Relaxed surfaces of Cs2RbAsTe3 (C2/c)

Miller indices refer to the conventional cell with roughly a = 17.3 Å, b = 13.9 Å, c = 10.2 Å, beta = 101.1°. A slab's termination, or an adsorbate's site, needn't be the most stable one. Unless it was free, the lattice is the bulk crystal's, which may come from another functional.

A (110) slab (4 As, 8 Cs, 4 Rb and 12 Te atoms), relaxed in r2SCAN+rVV10 with the first 12 atoms held:
28
Lattice="10.2574 0 0 1.649 10.9572 0 0 0 26.2336" pbc="T T F"
Te 4.65 3.215 11.021
Cs 7.693 5.172 11.992
Cs 3.957 7.183 12.017
Te 7.422 8.977 12.239
Te 9.779 1.995 12.547
As 10.065 8.828 12.509
Te 10.736 6.549 13.686
As 1.841 10.674 13.725
Te 4.484 10.525 13.994
Cs 6.3 1.362 14.217
Cs 2.564 3.373 14.242
Te 5.607 5.329 15.212
Cs 7.882 7.725 8.316
Te 4.453 6.434 8.385
Te 7.994 4.027 8.462
As 5.358 4.015 8.551
Cs 1.25 4.869 9.908
Rb 7.376 0.831 10.094
Te 11.153 8.717 10.122
Rb 2.195 0.297 10.545
Rb 8.062 8.248 15.688
Rb 2.881 7.714 16.139
Te 11.011 10.785 16.111
Cs 9.008 3.676 16.326
As 4.899 4.53 17.683
Te 5.805 2.111 17.848
Te 2.263 4.518 17.771
Cs 2.375 0.82 17.917

A (210) slab (12 As, 24 Cs, 12 Rb and 36 Te atoms), relaxed in r2SCAN+rVV10 with the first 28 atoms held:
84
Lattice="10.2574 0 0 3.2979 32.28 0 0 0 26.3821" pbc="T T F"
Te 11.134 22.522 11.818
Te 3.959 7.367 11.89
Te 9.779 15.443 11.9
Te 9.613 29.155 12.247
Cs 7.437 5.635 12.327
As 10.45 12.903 12.256
Cs 7.693 18.624 12.427
As 6.97 28.87 12.364
Te 2.835 12.673 12.461
Cs 0.915 2.205 12.602
Rb 8.995 25.497 12.661
Te 5.901 31.216 12.817
Rb 3.866 24.985 12.982
Cs 3.957 20.513 13.117
Cs 6.3 14.292 13.266
Rb 6.392 9.82 13.4
Te 4.356 3.589 13.565
Rb 1.263 9.308 13.721
Cs 6.044 0.32 13.78
Te 7.422 22.132 13.921
As 3.288 5.935 14.018
Cs 2.564 16.181 13.955
Te 0.645 5.65 14.135
As 10.065 21.902 14.126
Cs 13.078 29.17 14.055
Te 10.736 19.362 14.482
Te 6.299 27.438 14.492
Te 9.381 12.283 14.564
Cs 7.505 8.98 7.758
Te 9.69 12.146 8.211
Te 5.723 29.207 8.342
Te 8.063 5.201 8.44
As 8.821 2.693 8.49
As 5.348 18.461 8.713
Te 7.964 18.606 8.7
Cs 3.039 24.182 8.752
Cs 9.045 27.542 8.79
Te 1.174 2.478 8.894
Rb 7.398 14.968 9.021
Rb 2.182 14.494 9.437
Te 4.366 20.782 9.364
Cs 4.675 4.051 9.735
Cs 2.368 10.131 9.692
Rb 13.397 31.239 9.857
Rb 7.867 31.792 9.859
Te 5.856 11.639 10.008
Cs 7.749 22.158 9.967
Te 6.194 25.469 10.133
Cs 0.842 5.906 10.335
Cs 11.437 18.906 10.425
Te 12.617 27.486 10.369
As 5.005 27.826 10.427
As 8.463 11.616 10.475
Te 7.69 1.761 10.704
Te 4.629 16.942 10.783
Te 9.129 9.116 11.012
Te 11.386 25.689 15.37
Te 5.628 17.863 15.599
Te 9.527 0.765 15.678
As 12.052 23.189 15.907
As 5.252 6.979 15.955
Te 7.897 7.319 16.013
Cs 9.078 15.899 15.958
Cs 9.415 28.899 16.047
Te 4.064 9.336 16.249
Cs 2.508 12.647 16.415
Te 4.401 23.166 16.374
Rb 2.391 3.013 16.524
Rb 7.118 3.566 16.525
Cs 5.582 30.754 16.647
Cs 7.889 24.674 16.69
Rb 8.075 20.311 16.946
Te 5.892 14.023 17.018
Rb 2.86 19.837 17.361
Te 5.785 0.047 17.488
Cs 1.212 7.263 17.592
Cs 7.219 10.623 17.63
Te 2.293 16.199 17.682
As 4.909 16.344 17.669
Te 12.452 29.604 17.942
As 11.693 32.112 17.892
Te 4.535 5.598 18.04
Te 10.825 22.659 18.171
Cs 2.752 25.825 18.624

A (010) slab (8 As, 16 Cs, 8 Rb and 24 Te atoms), relaxed in r2SCAN+rVV10:
56
Lattice="10.2574 0 0 3.2979 17.117 0 0 0 29.4601" pbc="T T F"
Rb 3.309 3.549 8.578
Rb 5.118 13.568 8.578
Cs 7.693 0 8.821
Te 1.273 6.515 8.813
Te 7.153 10.602 8.813
Cs 4.213 8.559 9.504
Te 0.854 1.209 9.709
Te 7.573 15.908 9.709
Cs 8.085 6.819 10.418
Cs 10.599 10.298 10.418
Te 7.377 3.012 11.061
Te 11.307 14.105 11.061
As 10.021 3.038 11.248
As 1.821 5.472 11.169
As 6.606 11.645 11.169
As 8.663 14.079 11.248
Te 4.483 5.414 11.514
Te 3.944 11.703 11.514
Cs 3.937 1.59 12.255
Cs 4.49 15.527 12.255
Te 11.032 7.131 12.892
Te 7.652 9.986 12.892
Cs 7.693 0 13.317
Cs 4.213 8.559 13.629
Te 10.671 2.236 13.702
Te 8.013 14.881 13.702
Rb 7.93 4.77 14.364
Rb 10.754 12.347 14.364
Rb 2.802 4.77 15.096
Rb 5.625 12.347 15.096
Te 5.542 2.236 15.758
Cs 9.342 8.559 15.831
Te 2.884 14.881 15.758
Cs 2.564 0 16.143
Te 5.903 7.131 16.568
Te 2.524 9.986 16.568
Cs 9.065 1.59 17.205
Cs 9.619 15.527 17.205
Te 9.612 5.414 17.946
Te 9.072 11.703 17.946
As 4.892 3.038 18.212
As 3.535 14.079 18.212
As 6.949 5.472 18.291
As 11.735 11.645 18.291
Te 2.248 3.012 18.399
Te 6.178 14.105 18.399
Cs 2.956 6.819 19.043
Cs 5.47 10.298 19.043
Te 5.982 1.209 19.751
Te 12.702 15.908 19.751
Cs 9.342 8.559 19.956
Cs 2.564 0 20.639
Te 6.402 6.515 20.647
Te 12.282 10.602 20.647
Rb 8.437 3.549 20.882
Rb 10.247 13.568 20.882

A (31-1) slab (12 As, 24 Cs, 12 Rb and 36 Te atoms), relaxed in r2SCAN+rVV10 with the first 32 atoms held:
84
Lattice="13.9344 0 0 -0.3822 17.0973 0 0 0 31.5033" pbc="T T F"
Cs 11.61 14.427 12.92
Rb 8.652 0.292 13.232
Rb 7.039 8.72 13.229
Cs 3.699 11.683 13.541
Cs 1.564 15.766 13.96
Cs 4.622 1.959 14.09
Cs 1.917 6.958 14.082
Te 5.35 15.167 14.192
As 7.848 5.035 14.636
As 7.557 13.744 14.561
Te 5.329 5.737 14.751
Te 12.721 0.182 15.49
Te 1.339 3.623 15.538
Rb 11.524 3.917 15.531
Te 0.152 12.548 15.51
Te 12.729 8.412 15.639
Te 9.3 6.896 15.864
Te 7.942 2.76 15.994
Rb 10.504 11.391 15.972
Te 6.755 11.685 15.965
Te 9.307 15.126 16.013
Te 2.765 9.571 16.752
As 0.537 1.564 16.942
As 0.246 10.273 16.867
Te 2.743 0.141 17.311
Cs 6.177 8.351 17.422
Cs 3.472 13.349 17.414
Cs 6.147 16.64 17.543
Cs 4.394 3.625 17.962
Rb 1.054 6.588 18.275
Rb 13.376 15.016 18.271
Cs 10.418 0.881 18.583
Rb 2.475 11.179 8.543
Cs 11.369 5.327 8.753
Cs 8.876 9.459 8.946
Cs 9.528 0.772 9.062
Te 12.933 8.987 9.065
Cs 11.816 12.839 9.191
As 1.15 7.459 9.468
As 1.093 15.845 9.548
Te 12.517 16.507 9.819
Te 7.875 6.174 10.267
Te 5.931 11.089 10.385
Te 8.597 14.468 10.411
Te 6.432 2.13 10.595
Rb 4.967 14.883 10.562
Te 2.992 0.489 10.761
Rb 4.318 5.197 10.77
Te 2.947 8.737 10.916
Te 1.264 13.546 10.932
Te 0.373 5.525 11.016
Te 10.411 3.224 11.77
As 7.887 3.979 11.763
As 7.7 12.449 11.822
Cs 13.884 2.074 12.246
Te 9.891 10.958 12.16
Cs 11.008 7.09 12.433
Cs -0.194 10.31 12.494
Cs 8.288 4.998 19.009
Cs 11.02 8.218 19.071
Te 12.137 4.35 19.343
Cs 8.145 13.234 19.257
As 0.394 2.86 19.682
As 0.206 11.329 19.74
Te 11.618 12.084 19.734
Te 7.721 9.784 20.487
Te 6.83 1.762 20.572
Te 5.147 6.571 20.587
Rb 3.776 10.111 20.733
Te 5.102 14.819 20.742
Rb 3.127 0.426 20.942
Te 1.662 13.179 20.909
Te 13.431 0.84 21.092
Te 2.162 4.219 21.119
Te 0.219 9.134 21.236
Te 9.128 15.899 21.685
As 6.944 7.849 22.035
As 6.619 16.56 21.955
Cs 10.212 2.469 22.313
Te 9.095 6.322 22.438
Cs 12.5 14.536 22.441
Cs 13.152 5.849 22.558
Cs 10.659 9.981 22.751
Rb 5.619 4.129 22.96

A (111) slab (8 As, 16 Cs, 8 Rb and 24 Te atoms), relaxed in r2SCAN+rVV10:
56
Lattice="11.0806 0 0 -4.1576 15.6377 0 0 0 29.6765" pbc="T T F"
Cs -0.445 9.512 8.369
Cs 2.965 6.323 8.589
Te -0.793 5.695 8.904
Rb -1.614 14.605 8.871
Te 1.43 12.907 9.287
Te 3.79 2.787 9.453
Te 7.676 11.198 9.675
Cs 0.176 2.327 10.271
Cs 4.103 10.73 10.368
Rb 7.304 3.748 10.474
Te 4.429 15.575 10.673
Te 5.824 7.384 10.879
As 7.971 8.917 11.044
As -0.948 6.652 11.331
As 4.569 1.112 11.387
As 2.25 14.346 11.357
Te 1.195 8.213 11.576
Rb -0.379 11.621 12.265
Te -1.759 15.583 12.297
Cs 2.957 5.021 12.44
Cs 6.589 13.132 12.683
Te -0.771 4.64 13.065
Te 2.901 12.74 13.394
Te 5.406 2.448 13.512
Te 7.925 9.602 13.57
Cs 4.024 9.083 14.232
Rb 8.499 0.604 14.436
Cs 6.936 5.97 14.377
Rb -0.049 7.63 15.241
Cs 1.513 2.263 15.3
Cs 0.267 14.788 15.444
Te -3.633 14.269 16.106
Te 3.043 5.785 16.164
Te 1.391 11.132 16.282
Te 9.22 3.594 16.611
Cs -2.297 10.74 16.993
Cs 5.493 3.212 17.237
Te 6.051 8.289 17.379
Rb 4.671 12.25 17.412
Te 7.255 0.02 18.1
As 9.397 1.582 18.346
As 3.88 7.121 18.289
As 2.042 9.525 18.32
As -3.679 14.954 18.633
Te 2.625 0.85 18.797
Te -0.137 8.296 19.004
Rb 1.146 4.486 19.202
Cs 0.189 13.141 19.309
Cs 8.273 5.906 19.405
Te 7.697 12.674 20.001
Te 4.659 5.447 20.223
Te 2.862 10.964 20.39
Te 9.243 2.539 20.773
Rb 5.906 9.266 20.806
Cs 5.484 1.911 21.087
Cs 4.737 14.359 21.307

A (001) slab (8 As, 16 Cs, 8 Rb and 24 Te atoms), relaxed in r2SCAN+rVV10 with the first 36 atoms held:
56
Lattice="11.0806 0 0 -2.6311 10.7637 0 0 0 38.1044" pbc="T T F"
Cs 5.913 0.654 12.566
As -0.09 4.291 13.226
Te 2.057 0.64 13.449
Te 4.192 4.166 13.95
Te 8.837 3.003 14.082
Te -0.109 6.529 14.584
As 2.038 2.878 14.806
Cs 7.116 6.515 15.466
Te 4.403 9.335 15.677
Rb 10.403 0.148 15.983
Cs 6.007 2.152 16.534
Cs 0.726 9.541 16.534
Rb 3.016 5.947 17.085
Te 2.284 2.299 17.392
Cs 9.981 4.266 17.602
As 5.023 9.233 18.262
Te 9.079 8.014 18.485
Te 6.161 5.104 18.986
Te 8.394 0.867 19.119
Te 2.845 8.72 19.62
As 6.901 7.501 19.842
Cs 4.574 1.705 20.502
Te 1.191 3.671 20.713
Rb 0.459 0.024 21.019
Cs 8.549 3.819 21.57
Cs 0.117 7.193 21.57
Rb 4.152 5.823 22.121
Te 7.522 7.4 22.428
Cs 4.808 10.22 22.638
As 1.436 3.092 23.298
Te 0.952 10.206 23.521
Te 5.718 2.968 24.022
Te 10.364 1.805 24.155
Te 1.418 5.33 24.656
As 3.565 1.68 24.878
Cs 8.643 5.316 25.539
Te 7.047 1.702 9.239
As 4.196 9.863 9.172
Te 1.704 9.483 9.817
Cs 3.203 2.434 10.101
Te -0.246 4.852 10.669
Rb 10.049 1.261 11.122
Cs 7.078 4.907 11.165
Te 5.697 8.808 11.198
Cs -1.382 8.345 11.392
Rb 2.674 6.992 12.215
Rb -1.83 9.743 25.889
Cs 2.226 8.39 26.712
Cs 7.477 1.063 26.939
Te 6.227 7.926 26.906
Rb 4.506 4.71 26.983
Te 3.721 1.119 27.436
Cs 0.271 3.537 28.004
Te -0.86 7.251 28.288
Te 7.509 4.268 28.866
As 7.728 6.872 28.932

A (11-1) slab (8 As, 16 Cs, 8 Rb and 24 Te atoms), relaxed in r2SCAN+rVV10 with the first 22 atoms held:
56
Lattice="11.0806 0 0 1.1047 13.8905 0 0 0 31.8779" pbc="T T F"
As 9.806 10.271 13.093
As 3.838 3.216 13.209
Cs 5.931 7.115 13.163
Te 9.787 7.745 13.78
Cs 1.863 13.254 14.012
Te 4.578 0.944 14.357
Cs 10.622 4.257 14.622
Cs 5.837 11.024 14.809
Te 3.218 5.021 15.063
Te 9.56 11.747 15.293
Rb 1.441 9.244 15.883
Rb 6.587 3.712 15.995
Te 9.549 1.209 16.585
Te 4.81 7.936 16.815
Cs 2.191 1.933 17.069
Cs 8.486 8.7 17.256
Te 3.45 12.013 17.521
Cs 7.27 13.593 17.866
Te 9.321 5.211 18.097
Cs 2.096 5.842 18.715
As 4.189 9.741 18.669
As 9.303 2.686 18.785
Rb 9.331 11.781 8.57
Te 0.84 8.805 8.761
Te 6.628 1.385 8.973
Cs 4.493 9.056 9.034
Cs 10.119 2.448 9.385
Te 5.177 5.458 9.64
Cs 8.747 6.995 10.175
Te 1.065 12.778 10.338
As 5.803 3.17 10.764
Cs 4.812 13.536 10.811
As 0.846 10.23 10.978
Te 7.604 10.497 11.534
Rb 1.982 6.341 11.632
Te 1.6 2.608 12.014
Te 7.925 3.811 12.201
Te 3.091 9.848 12.353
Rb 7.762 0.166 12.489
Rb 11.346 12.791 19.389
Te 4.936 3.108 19.525
Te 11.183 9.145 19.677
Te 6.427 10.348 19.864
Rb 6.046 6.615 20.246
Te 0.424 2.459 20.344
As 7.181 2.726 20.9
As 2.225 9.786 21.114
Cs 4.32 13.311 21.067
Te 6.963 0.179 21.54
Cs 10.361 5.961 21.703
Te 2.85 7.499 22.238
Cs 8.989 10.509 22.493
Cs 3.535 3.9 22.844
Te 1.4 11.571 22.905
Te 7.188 4.151 23.116
Rb 9.777 1.176 23.308

A (100) slab (8 As, 16 Cs, 8 Rb and 24 Te atoms), relaxed in r2SCAN+rVV10:
56
Lattice="10.2574 0 0 0 13.684 0 0 0 33.497" pbc="T T F"
Cs 3.656 3.799 7.908
Cs 7.968 12.406 8.222
Te 6.178 1.739 9.656
Te 0.988 11.998 9.722
Cs 3.799 9.311 9.975
Cs 9.008 4.397 10.056
Te 0.277 7.868 10.258
Te 5.446 5.785 10.414
Te 2.35 3.029 11.212
Te 7.38 10.603 11.24
As 10.024 10.231 11.271
As 4.962 3.39 11.383
Rb 3.917 13.347 11.9
Rb 9.129 0.328 12.068
Rb 2.594 6.404 12.853
Rb 7.861 7.316 12.891
As 7.041 3.345 13.581
Te 4.449 10.038 13.631
As 1.804 10.361 13.566
Te 9.679 3.653 13.706
Te 6.347 0.984 14.551
Te 1.198 12.706 14.633
Cs 2.866 2.627 15.143
Cs 7.941 11.05 15.115
Te 5.928 5.04 15.218
Te 0.722 8.64 15.211
Cs 4.192 7.918 16.702
Cs 4.235 12.249 16.72
Cs 9.32 1.435 16.777
Cs 9.364 5.766 16.795
Te 2.576 5.044 18.286
Te 7.627 8.644 18.279
Cs 5.614 2.634 18.382
Cs 0.432 11.057 18.354
Te 2.1 0.978 18.864
Te 7.209 12.7 18.946
Te 3.876 10.031 19.791
As 1.494 3.323 19.931
Te 9.106 3.646 19.866
As 6.515 10.339 19.916
Rb 5.695 6.368 20.606
Rb 0.704 7.28 20.644
Rb 4.427 13.356 21.429
Rb 9.639 0.337 21.597
As 8.593 10.294 22.114
As 3.531 3.453 22.226
Te 6.175 3.081 22.257
Te 0.948 10.655 22.285
Te 8.11 7.899 23.083
Te 3.021 5.816 23.239
Cs 4.548 9.287 23.441
Cs 9.756 4.373 23.522
Te 2.31 1.686 23.775
Te 7.377 11.945 23.841
Cs 5.587 1.278 25.275
Cs 9.9 9.885 25.589

A (310) slab (8 As, 16 Cs, 8 Rb and 24 Te atoms), relaxed in r2SCAN+rVV10 with the first 20 atoms held:
56
Lattice="10.2574 0 0 1.649 22.2388 0 0 0 27.7708" pbc="T T F"
Te 9.485 1.981 12.139
Cs 7.693 20.274 12.104
Cs 6.3 15.864 12.224
Cs 3.957 22.026 13.092
Te 9.381 13.671 13.178
Cs 2.564 17.616 13.213
Rb 7.346 4.779 13.456
Te 7.964 8.456 13.644
Rb 2.217 4.222 13.689
As 5.321 8.155 13.713
Te 5.773 1.254 14.15
As 8.416 0.993 14.315
Te 10.736 20.668 14.252
Te 4.252 10.396 14.543
Cs 2.564 13.656 14.864
Te 5.607 18.865 15.004
Cs 9.086 17.085 15.152
Cs 1.171 8.175 15.43
Te 4.65 6.395 15.579
Cs 7.693 11.604 15.719
Rb 7.468 17.542 8.167
As 5.417 20.718 8.288
Te 8.04 20.96 8.362
Rb 2.276 16.633 8.583
Te 2.74 0.571 9.377
Cs 1.333 4.051 9.42
Te 4.021 9.211 9.794
Cs 7.349 7.447 10.02
Te 4.708 18.795 10.041
Cs 6.098 1.958 10.339
Cs 11.447 20.885 10.275
Te 9.799 17.126 10.844
Te 4.52 5.152 10.862
As 10.389 14.499 10.931
Te 2.765 14.278 11.106
Te 0.695 7.063 11.426
As 3.341 7.427 11.578
Rb 6.263 11.316 11.836
Rb 1.443 10.685 11.992
Te 5.917 14.885 15.731
Te 9.751 4.357 16.1
As 0.164 1.82 16.216
Te 2.787 1.716 16.65
Te 2.297 16.908 16.791
As 4.9 17.014 16.797
Rb 7.934 21.189 16.841
Te 11.038 11.448 17.105
Rb 2.852 20.536 17.208
Cs 6.233 3.322 17.341
Cs 7.854 7.413 17.362
Te 9.16 0.957 18.346
Cs 3.92 9.911 18.516
Te 0.768 7.791 19.159
Cs 1.177 4.083 19.324
As 10.18 10.308 19.323
Te 7.586 10.425 19.259

A (021) slab (8 As, 16 Cs, 8 Rb and 24 Te atoms), relaxed in r2SCAN+rVV10 with the first 22 atoms held:
56
Lattice="13.9344 0 0 5.4585 15.2324 0 0 0 27.2524" pbc="T T F"
Te 5.253 0.023 11.562
Te 9.161 9.82 11.567
Rb 10.942 2.38 12.151
Cs 12.708 7.763 12.195
Te 15.011 4.609 12.526
Te 15.764 10.171 12.478
Te 6.74 14.014 12.583
Te 5.033 6.413 12.781
Rb 5.579 10.144 12.771
As 9.259 13.817 13.266
Cs 8.819 6.573 13.403
Cs 4.237 2.913 13.85
As 9.255 10.901 13.986
Te 8.023 3.073 14.472
Rb 12.935 14.574 14.482
Te 11.979 4.876 14.726
Te 11.774 10.705 14.67
Te 16.685 14.547 14.775
Cs 14.282 1.722 15.057
Rb 16.048 7.105 15.101
Te 7.803 9.463 15.69
Te 9.353 14.898 15.685
Cs 10.77 8.329 8.311
As 10.244 2.458 8.485
Te 14.279 8.993 8.846
Te 12.652 1.684 9.028
Rb 13.839 5.138 8.952
Te 3.575 4.909 9.089
Te 4.394 10.693 9.131
Cs 6.271 7.453 9.291
Rb 7.548 12.416 9.577
Te 10.045 4.973 9.7
Te 8.765 0.734 9.761
As 16.534 9.048 10.231
Cs 2.112 1.705 10.272
Cs 6.705 3.531 10.732
Cs 12.781 11.991 10.93
Cs 17.041 13.66 10.967
As 2.85 6.151 11.27
As 10.206 3.334 15.982
Cs 15.408 11.058 16.285
Cs 5.733 12.727 16.322
Cs 6.351 5.954 16.52
As 10.456 0.437 17.022
Cs 10.944 7.781 16.981
Te 4.291 8.752 17.491
Te 3.011 4.513 17.552
Rb 10.966 12.302 17.676
Cs 6.785 2.033 17.961
Te 14.12 14.025 18.122
Te 9.481 4.576 18.163
Te 14.339 7.802 18.224
Rb 13.152 4.348 18.3
Te 12.712 0.493 18.407
As 2.812 7.028 18.768
Cs 2.286 1.157 18.941

A (201) slab (8 As, 16 Cs, 8 Rb and 24 Te atoms), relaxed in r2SCAN+rVV10:
56
Lattice="13.684 0 0 -6.842 14.6632 0 0 0 30.7545" pbc="T T F"
Te -3.355 8.47 8.213
As 10.046 6.434 9.72
Rb 6.219 3.178 10.191
Te -1.636 14.129 10.152
Cs 4.354 8.291 10.514
Cs -1.063 10.235 10.572
Cs 8.497 10.551 10.633
Te -5.846 14.215 10.976
Rb 0.097 3.157 11.133
Te 7.765 6.733 11.101
Te 3.26 4.889 11.273
Te -1.806 6.581 11.629
Cs 4.331 12.888 11.594
As -3.416 14.272 12.036
As 3.553 2.561 12.604
Te 1.831 10.152 13.032
Rb 0.181 13.729 13.37
Te -3.136 12.068 13.512
Cs 9.526 4.409 13.599
Te 5.88 10.115 13.732
Te 5.88 2.6 13.873
Cs 1.018 6.407 13.879
Cs 5.477 6.329 13.951
Te 10.445 0.673 14.272
Cs 9.563 8.47 14.309
Te 1.779 2.67 14.505
Rb 7.34 13.532 14.628
As 3.566 10.215 14.999
As 3.276 13.128 15.756
Rb -0.498 9.81 16.127
Te -1.779 6.009 16.25
Cs 4.121 0.209 16.445
Te 3.239 8.006 16.483
Cs 8.207 2.351 16.804
Cs -1.018 2.272 16.875
Te 7.804 6.079 16.882
Te 0.962 13.228 17.022
Cs 4.158 4.271 17.155
Te -3.706 11.275 17.242
Rb 6.661 9.614 17.384
Te 5.011 13.191 17.723
As 10.131 6.118 18.151
As -3.426 9.071 18.719
Te 1.806 2.098 19.126
Cs 2.511 10.455 19.161
Te 10.424 3.791 19.482
Rb -0.097 5.522 19.621
Te 5.919 1.946 19.653
Te -0.996 9.128 19.779
Cs -1.655 12.792 20.121
Cs 9.33 0.388 20.241
Cs -5.779 13.107 20.183
Rb 7.465 5.501 20.564
Te 8.478 9.213 20.602
As 3.638 2.245 21.035
Te 3.355 0.21 22.542

A (331) slab (16 As, 32 Cs, 16 Rb and 48 Te atoms), relaxed in r2SCAN+rVV10 with the first 62 atoms held:
112
Lattice="11.0806 0 0 3.8702 33.4545 0 0 0 33.7332" pbc="T T F"
As 11.525 15.317 12.449
Rb 3.193 18.095 12.987
Cs 6.918 24.293 13.092
Cs 12.325 28.012 14.16
Rb 1.099 0.756 14.265
Te 6.026 4.981 14.684
Te 1.35 8.084 14.671
Te 12.707 21.037 14.75
As 3.848 3.534 14.803
As 5.908 20.33 14.948
Te 13.316 31.709 14.908
Rb 4.329 13.493 15.036
Te 12.264 15.572 14.982
Cs 9.877 18.458 15.033
Te 3.534 24.947 14.958
Cs 8.754 7.398 15.226
Cs 11.309 11.788 15.218
Cs 8.145 1.842 15.267
Cs 9.46 30.906 15.275
Te 6.154 17.746 15.534
As 3.78 22.364 15.545
Cs 10.892 24.236 15.459
Te 8.505 27.122 15.511
Rb 5.36 29.201 15.457
Te 7.454 10.984 15.584
As 1.971 5.705 15.689
Te 8.062 21.656 15.743
Te 4.469 1.156 15.821
Te 10.873 4.258 15.809
Rb 4.719 8.484 16.227
Cs 8.444 14.682 16.332
Cs 2.771 18.401 17.401
Rb 6.496 24.599 17.506
Te 11.423 28.824 17.925
Te 6.746 31.927 17.912
Te 3.153 11.426 17.99
As 9.244 27.377 18.044
Te 3.761 22.098 18.149
Te 2.71 5.96 18.222
As 7.435 10.719 18.188
Te 5.061 15.336 18.199
Rb 5.855 3.882 18.277
Cs 11.403 8.846 18.274
Cs 1.755 2.176 18.458
Cs 10.986 21.295 18.515
Cs 13.541 25.685 18.507
Cs 14.151 31.241 18.466
Cs 12.419 14.625 18.7
Rb 6.886 19.589 18.697
Te 8.98 1.373 18.825
Te 7.681 8.135 18.775
As 5.307 12.752 18.786
Te 10.031 17.51 18.751
As 7.367 29.548 18.93
Te 9.588 12.045 18.984
Te 5.189 28.101 19.049
Te 9.865 24.999 19.062
Rb 10.116 32.327 19.468
Cs 9.971 5.07 19.573
Cs 4.297 8.789 20.641
Rb 8.022 14.987 20.747
As 10.771 17.766 21.284
Cs 5.859 26.601 8.266
Te 9.515 27.37 8.28
Te 4.54 30.27 8.671
Rb 12.752 32.354 8.832
Cs 8.213 30.717 8.923
As 9.99 24.898 9.14
Te 7.735 23.7 9.491
Rb 12.733 27.872 9.862
Cs 1.55 0.759 10.13
As 4.507 29.96 11.34
Te 11.016 17.75 11.525
Te 11.056 30.771 11.521
Te 11.045 25.077 11.591
Te 9.283 1.042 11.684
Cs 7.417 17.005 11.669
Cs 9.694 21.366 11.897
Rb 3.033 23 11.948
Te 4.683 27.397 11.943
Cs 8.452 27.804 11.888
Te 2.999 3.235 12.343
Te 5.928 20.56 12.323
Te 6.632 31.214 12.274
As 13.341 31.941 12.318
Cs 5.626 0.774 12.361
Te 9.304 14.011 12.675
Te 12.992 19.071 21.058
As 8.955 1.142 21.415
Te 5.287 12.522 21.41
Te 8.215 29.847 21.39
Cs 5.589 32.309 21.372
Te 4.583 1.868 21.459
Cs 2.763 5.279 21.845
Te 6.532 5.685 21.79
Rb 8.182 10.082 21.785
Cs 1.521 11.716 21.836
Te 13.013 32.041 22.05
Te 11.25 8.005 22.143
Cs 3.798 16.077 22.064
Te 11.24 2.311 22.212
Te 11.279 15.333 22.208
As 6.708 3.123 22.393
Cs 9.665 32.324 23.603
Rb 9.563 5.211 23.872
Te 3.48 9.383 24.243
As 1.225 8.185 24.593
Cs 3.002 2.366 24.811
Rb 9.544 0.728 24.901
Te 6.675 2.812 25.063
Te 1.7 5.712 25.453
Cs 5.356 6.482 25.467

A (11-3) slab (16 As, 32 Cs, 16 Rb and 48 Te atoms), relaxed in r2SCAN+rVV10 with the first 52 atoms held:
112
Lattice="11.0806 0 0 -4.7137 32.6835 0 0 0 28.5823" pbc="T T F"
Te 7.607 14.347 11.69
As 6.116 27.992 11.663
Cs 4.804 21.121 12.073
Rb 2.967 2.457 12.246
Cs 7.364 4.533 12.152
Te 4.291 10.711 12.201
Cs 0.113 24.329 12.156
Te 3.73 17.506 12.342
Te 6.134 30.539 12.265
Te 6.337 0.862 12.44
Te 1.834 28.096 12.39
Cs 3.389 6.873 12.517
Cs 0.347 15.571 12.748
Te -2.601 21.582 12.825
Te 0.006 4.938 12.923
Te -2.812 27.031 12.875
Rb 0.769 19.987 13.019
Te 3.969 24.588 13
Te -0.555 11.732 13.064
Cs 7.453 17.911 13.113
Cs -1.091 30.798 13.109
Cs 10.013 1.323 13.192
Te 7.209 8.097 13.575
As 3.987 27.135 13.602
As 6.47 10.641 13.651
Rb 4.462 14.131 13.758
Rb 3.009 30.757 14.824
As 5.716 1.562 14.931
Te 4.976 4.107 15.007
As 3.484 17.752 14.981
Cs 2.173 10.881 15.39
Te 1.66 0.471 15.518
Cs 8.562 14.089 15.473
Cs 0.019 26.977 15.47
Te 3.503 20.299 15.582
Rb 6.703 24.901 15.563
Te 1.099 7.266 15.659
Te -0.797 17.856 15.707
Te -1.008 23.306 15.757
Cs -3.956 29.317 15.834
Cs 8.796 5.331 16.065
Te 5.849 11.342 16.142
Te 5.638 16.791 16.192
Te 3.741 27.381 16.24
Rb 9.218 9.747 16.336
Te 1.337 14.348 16.317
Te 7.894 1.493 16.381
Cs 4.822 7.671 16.43
Cs 7.359 20.558 16.426
Cs 2.668 23.766 16.51
As 1.356 16.896 16.919
Te -0.136 30.54 16.892
Te -0.986 24.404 8.576
Cs 6.845 2.049 8.677
Cs -1.006 14.744 8.673
As -0.429 21.93 8.733
Cs -3.418 31.572 8.731
As 1.994 5.474 8.789
Rb 1.991 18.44 8.853
Te 6.738 20.936 8.897
Te 6.285 27.86 9.024
Te 9.109 5.707 9.086
Te 8.844 11.19 9.08
Te 2.048 7.973 9.226
Te 2.665 15.025 9.3
Cs 6.011 17.049 9.302
Rb 5.402 12.715 9.368
Cs 2.963 25.595 9.408
Te 0.122 31.599 9.489
Cs -1.063 28.052 9.643
Te -0.118 2.099 9.73
Te 4.255 4.623 9.689
Cs 6.105 8.221 9.656
Cs 1.443 11.526 9.886
Te 1.824 21.835 9.987
Rb 3.339 30.41 10.073
Te -1.324 18.313 10.228
As -0.001 4.597 10.274
As -2.21 20.775 10.291
Rb 7.015 24.422 10.551
Rb -0.881 8.35 11.485
As 8.326 11.789 11.612
As 3.859 0.415 16.97
Rb 1.985 3.853 17.097
Rb 0.457 20.465 18.032
As 1.106 7.607 18.309
As -1.399 24.112 18.291
Te -2.285 26.575 18.354
Rb 4.133 14.477 18.509
Te 5.647 23.053 18.596
Cs 10.742 0.678 18.696
Cs 6.08 3.983 18.926
Te 7.931 7.581 18.893
Te 1.223 10.105 18.853
Cs 8.535 16.835 18.939
Te 7.35 13.289 19.093
Cs 4.508 19.293 19.175
Rb 2.069 32.173 19.214
Cs 1.461 27.838 19.28
Te 4.807 29.862 19.283
Te 10.137 4.231 19.356
Te 3.341 1.014 19.503
Te 3.077 6.496 19.496
Te 1.186 17.028 19.558
Te 0.734 23.951 19.686
Rb 5.481 26.448 19.729
As -0.889 6.73 19.793
As -3.18 22.958 19.849
Cs 5.34 10.155 19.905
Cs -0.191 13.315 19.851
Cs -2.604 30.144 19.909
Te -2.623 20.483 20.006
